Relaxed point defects in InAs (F-43m)

Each is one defect in a periodic cell, named by the atoms that it adds and removes. Nearby atoms may have rearranged, and its site needn't be the most stable one. Unless it was free, the lattice is the bulk crystal's, which may come from another functional.

Na in place of one In atom (As27In26Na), relaxed in r2SCAN+rVV10:
54
Lattice="9.1237 0 -9.1237 0 9.1237 -9.1237 9.1237 9.1237 0" pbc="T T T"
As 10.436 10.439 -16.936
As 13.592 13.613 -16.727
As 16.455 16.575 -16.448
In 12.08 9.236 -15.292
In 15.174 12.186 -15.183
In 9.078 6.08 -15.094
As 10.646 13.612 -13.777
As 10.644 7.643 -13.685
As 13.676 10.602 -13.695
As 7.619 10.718 -13.654
As 13.686 16.729 -13.684
As 16.716 13.612 -13.601
In 12.165 6.14 -12.158
In 9.126 9.159 -12.159
In 12.19 12.186 -12.195
In 6.096 6.107 -12.149
In 15.277 9.246 -12.092
In 9.074 2.979 -12.045
As 10.926 16.573 -10.913
As 10.65 4.573 -10.652
As 13.771 13.612 -10.651
As 7.613 7.628 -10.636
As 13.687 7.647 -10.64
As 4.594 10.72 -10.625
As 10.645 10.692 -10.642
As 7.63 13.794 -10.617
As 16.912 10.466 -10.455
In 6.203 2.982 -9.166
In 3.154 6.079 -9.161
Na 9.093 17.515 -9.154
In 12.034 2.968 -9.076
In 9.128 6.087 -9.122
In 15.101 6.082 -9.075
In 6.089 9.158 -9.122
In 12.166 9.164 -9.117
In 9.126 12.224 -9.119
As 7.602 4.574 -7.594
As 4.567 7.643 -7.599
As 10.637 7.632 -7.609
As 7.605 10.69 -7.6
As 13.662 10.72 -7.612
As 10.623 13.792 -7.622
In 9.176 2.965 -6.209
In 3.019 3.149 -6.102
In 6.094 6.138 -6.08
In 12.153 6.107 -6.094
In 9.129 9.162 -6.079
In 6.038 0.155 -6.029
As 4.565 4.613 -4.558
As 7.608 7.646 -4.555
As 10.636 10.718 -4.583
In 3.097 0.155 -3.082
In 9.177 6.081 -3.145
In 6.112 3.15 -3.012

Na in place of one In atom (As27In26Na, charge -1, atomic moments summing to 0.6 μB), loosely relaxed in r2SCAN+rVV10:
54
Lattice="9.1237 0 -9.1237 0 9.1237 -9.1237 9.1237 9.1237 0" pbc="T T T"
As 10.453 10.486 -16.919
As 13.608 13.618 -16.73
As 16.511 16.599 -16.504
In 12.082 9.24 -15.29
In 15.18 12.177 -15.183
In 9.077 6.076 -15.116
As 10.64 13.619 -13.762
As 10.642 7.644 -13.694
As 13.678 10.608 -13.691
As 7.606 10.709 -13.667
As 13.685 16.727 -13.685
As 16.725 13.622 -13.616
In 6.091 6.089 -12.155
In 12.165 6.148 -12.156
In 9.118 9.155 -12.167
In 12.186 12.178 -12.189
In 9.082 2.987 -12.06
In 15.28 9.246 -12.09
As 10.869 16.597 -10.856
As 10.654 4.582 -10.654
As 7.606 7.623 -10.642
As 13.699 7.647 -10.636
As 4.582 10.708 -10.638
As 10.643 10.68 -10.642
As 13.756 13.621 -10.645
As 7.623 13.777 -10.624
As 16.897 10.513 -10.47
In 6.186 2.987 -9.161
In 3.134 6.075 -9.165
Na 9.095 17.61 -9.153
In 12.053 2.975 -9.081
In 9.125 6.085 -9.122
In 15.12 6.075 -9.07
In 6.084 9.156 -9.127
In 12.171 9.157 -9.113
In 9.128 12.217 -9.12
As 7.595 4.583 -7.591
As 4.556 7.646 -7.604
As 10.641 7.625 -7.605
As 7.608 10.682 -7.601
As 13.672 10.708 -7.603
As 10.63 13.775 -7.615
In 9.168 2.975 -6.194
In 3.026 3.131 -6.095
In 6.093 6.148 -6.08
In 12.158 6.089 -6.089
In 9.135 9.158 -6.074
In 6.04 0.099 -6.034
As 4.564 4.621 -4.559
As 10.645 10.708 -4.572
As 7.612 7.647 -4.545
In 3.09 0.099 -3.079
In 9.179 6.075 -3.125
In 6.104 3.134 -3.019

Na in place of one In atom (As64In63Na, charge -2), relaxed in r2SCAN+rVV10:
128
Lattice="-12.165 0 12.165 0 12.165 12.165 -12.165 12.165 0" pbc="T T T"
In -6.078 6.078 -0.001
As -10.647 10.648 4.533
As -13.692 13.69 4.538
As -4.562 4.564 4.562
As -7.605 7.609 4.56
In -6.082 0.001 6.082
In -12.166 6.077 6.088
In -6.082 6.089 6.083
In 0 6.076 6.075
In -9.138 9.143 6.067
In -12.169 12.166 6.051
In -15.195 15.199 6.072
As -7.602 4.564 7.603
As -10.639 7.605 7.6
As -4.559 7.609 7.606
As -13.684 10.647 7.597
As -7.602 10.641 7.602
As -16.728 13.692 7.602
As -10.65 13.682 7.596
As -13.691 16.731 7.604
In -9.134 6.075 9.134
In -12.169 9.12 9.12
In -6.067 9.142 9.138
In -15.21 12.162 9.12
In -9.121 12.17 9.119
In -18.257 15.199 9.135
In -12.161 15.211 9.12
In -15.19 18.268 9.139
As -10.639 4.542 10.641
As -13.682 7.596 10.648
As -7.6 7.605 10.639
As -16.733 10.647 10.647
As -10.644 10.644 10.643
As -4.533 10.646 10.648
As -19.789 13.691 10.641
As -13.686 13.688 10.643
As -7.597 13.681 10.65
As -16.724 16.732 10.639
As -10.647 16.734 10.648
As -13.682 19.8 10.646
In -12.166 6.05 12.164
In -6.087 6.078 12.165
In -15.21 9.12 12.161
In -9.121 9.12 12.168
In -18.277 12.166 12.163
In -12.165 12.166 12.165
In -6.052 12.165 12.168
In -21.308 15.19 12.223
In -15.21 15.212 12.169
In -9.12 15.211 12.161
In -12.164 18.28 12.165
In -15.198 21.298 12.232
Na -12.169 24.268 12.16
As -13.691 4.542 13.689
As -16.73 7.605 13.692
As -10.649 7.596 13.682
As -19.796 10.648 13.684
As -13.686 10.644 13.687
As -7.598 10.647 13.684
As -22.821 13.691 13.671
As -16.732 13.682 13.681
As -10.643 13.687 13.687
As -4.541 13.69 13.691
As -19.758 16.735 13.682
As -13.681 16.734 13.683
As -7.604 16.732 13.692
As -16.747 19.745 13.685
As -10.645 19.801 13.684
As -13.72 22.792 13.72
In -15.196 6.075 15.196
In -18.263 9.143 15.192
In -12.161 9.12 15.21
In -21.316 12.234 15.179
In -15.209 12.17 15.211
In -9.12 12.162 15.21
In -24.275 15.187 15.184
In -18.256 15.206 15.209
In -12.168 15.211 15.211
In -6.073 15.199 15.195
In -21.289 18.238 15.207
In -15.21 18.251 15.211
In -9.139 18.268 15.191
In -18.244 21.282 15.208
In -12.232 21.299 15.2
In -15.207 24.273 15.205
As -13.691 7.605 16.73
As -16.727 10.64 16.729
As -10.646 10.647 16.733
As -19.759 13.679 16.736
As -13.679 13.681 16.735
As -7.602 13.692 16.729
As -22.814 16.733 16.733
As -16.726 16.72 16.727
As -10.638 16.731 16.727
As -13.685 19.746 16.749
As -19.77 19.763 16.724
As -16.748 22.805 16.747
In -18.248 12.169 18.247
In -21.287 15.206 18.238
In -18.247 18.244 18.247
In -21.285 21.282 18.25
In -15.21 21.282 18.244
In -15.191 9.143 18.264
In -12.161 12.165 18.28
In -15.208 15.206 18.257
In -9.136 15.198 18.259
As -22.808 19.743 19.744
As -19.747 22.805 19.748
As -13.681 10.645 19.799
As -16.736 13.678 19.758
As -10.638 13.689 19.793
As -19.768 16.719 19.768
As -13.681 16.734 19.76
As -16.725 19.764 19.771
In -15.181 12.232 21.314
In -18.239 15.205 21.285
In -12.222 15.189 21.309
In -15.207 18.237 21.288
In -21.283 18.25 21.284
In -24.259 21.296 21.294
In -18.251 21.282 21.286
In -21.287 24.274 21.291
As -13.679 13.694 22.819
As -16.737 16.735 22.812
As -19.747 19.746 22.81
As -22.775 22.791 22.775
In -15.19 15.19 24.272
In -21.295 21.3 24.264
